Relaxed point defects in GeTi3O8 (Cmmm)

Each is one defect in a periodic cell, named by the atoms that it adds and removes. Nearby atoms may have rearranged, and its site needn't be the most stable one. Unless it was free, the lattice is the bulk crystal's, which may come from another functional.

Ge in place of one O atom (Ge9O63Ti24, charge +5, atomic moments summing to 0.7 μB), loosely relaxed in r2SCAN:
96
Lattice="6.4278 -6.4402 -5.8783 6.4278 6.4402 -5.8783 6.4278 -6.4402 5.8783" pbc="T T T"
O 12.877 -1.175 -10.364
O 10.941 0.181 -9.002
Ti 9.657 -3.264 -8.767
O 14.109 -3.172 -8.799
Ti 12.931 -0.271 -8.693
O 9.669 -4.467 -7.298
O 16.066 -4.448 -7.283
Ti 12.839 -3.312 -7.349
O 9.691 -1.96 -7.343
Ti 9.644 0.064 -7.293
O 9.658 1.994 -7.342
O 12.807 -1.311 -7.237
O 7.765 -3.26 -5.901
Ge 9.684 -3.191 -5.881
O 11.566 -3.237 -5.878
O 14.118 -3.225 -5.892
Ge 15.968 -3.164 -5.919
O 8.357 0.021 -5.925
O 10.938 0.012 -5.878
Ge 12.857 -0.003 -5.85
O 7.722 3.239 -5.911
Ge 9.647 3.201 -5.875
O 17.439 -6.272 -5.754
O 12.876 -7.724 -4.46
O 12.862 -5.244 -4.46
O 16.032 -4.497 -4.478
O 9.651 -4.445 -4.452
O 9.596 -1.956 -4.459
O 6.445 -1.152 -4.471
O 6.458 1.254 -4.472
Ti 15.748 -6.674 -4.419
Ti 9.627 -6.326 -4.434
Ge 4.952 -4.883 -4.428
Ti 12.829 -3.172 -4.438
Ti 6.742 -2.902 -4.404
O 12.847 -1.251 -4.443
Ti 9.655 0.078 -4.422
O 9.616 1.982 -4.45
Ti 6.462 3.143 -4.423
O 5.224 -3.459 -3.13
Ti 9.656 -9.52 -2.979
O 10.867 -6.467 -2.955
O 8.344 -6.413 -2.963
Ti 12.762 -6.398 -2.98
O 11.61 -3.259 -2.962
O 14.115 -3.247 -2.962
O 4.476 0.023 -2.961
O 10.894 0.029 -2.953
O 5.182 3.217 -2.964
O 14.783 -6.513 -2.89
O 7.723 -3.218 -2.898
Ti 9.717 -3.077 -2.915
Ti 6.411 0.042 -2.87
O 8.387 0.018 -2.924
O 12.817 -1.33 -1.558
Ti 12.84 -9.642 -1.493
O 6.419 -5.268 -1.46
O 12.848 -5.215 -1.473
O 9.657 -4.46 -1.459
O 6.365 -1.291 -1.491
Ti 3.23 0.037 -1.481
Ti 9.64 0.114 -1.522
O 9.698 -8.402 -1.429
O 12.796 -7.738 -1.38
Ti 9.652 -6.365 -1.437
Ti 6.41 -3.337 -1.424
Ti 12.826 -3.263 -1.442
O 3.265 -1.964 -1.418
O 9.716 -1.943 -1.393
O 6.411 1.22 -1.401
Ge 12.926 -0.227 -0.164
O 8.299 -0.052 -0.064
O 8.346 -6.464 -0.021
O 10.932 -6.405 -0.004
Ge 12.851 -6.396 -0.049
O 5.142 -3.258 -0.004
Ge 9.651 -3.26 -0.027
O 7.714 -3.247 -0.045
O 11.58 -3.235 0.009
Ge 6.367 -0.075 -0.009
O 1.904 0.014 -0.013
O 4.486 -0.007 -0.004
O 11.619 -9.871 0.157
O 9.664 -8.434 1.406
Ti 9.634 -6.398 1.446
O 6.451 -5.195 1.408
O 9.622 -4.47 1.415
O 3.221 -1.969 1.407
O 9.632 -2.026 1.409
Ti 6.449 -3.204 1.457
O 8.395 -6.463 2.939
Ti 6.442 -6.341 2.902
O 5.182 -3.267 2.935
Ti 9.512 -9.498 2.986
O 7.68 -3.251 2.963
O 6.444 -5.255 4.478
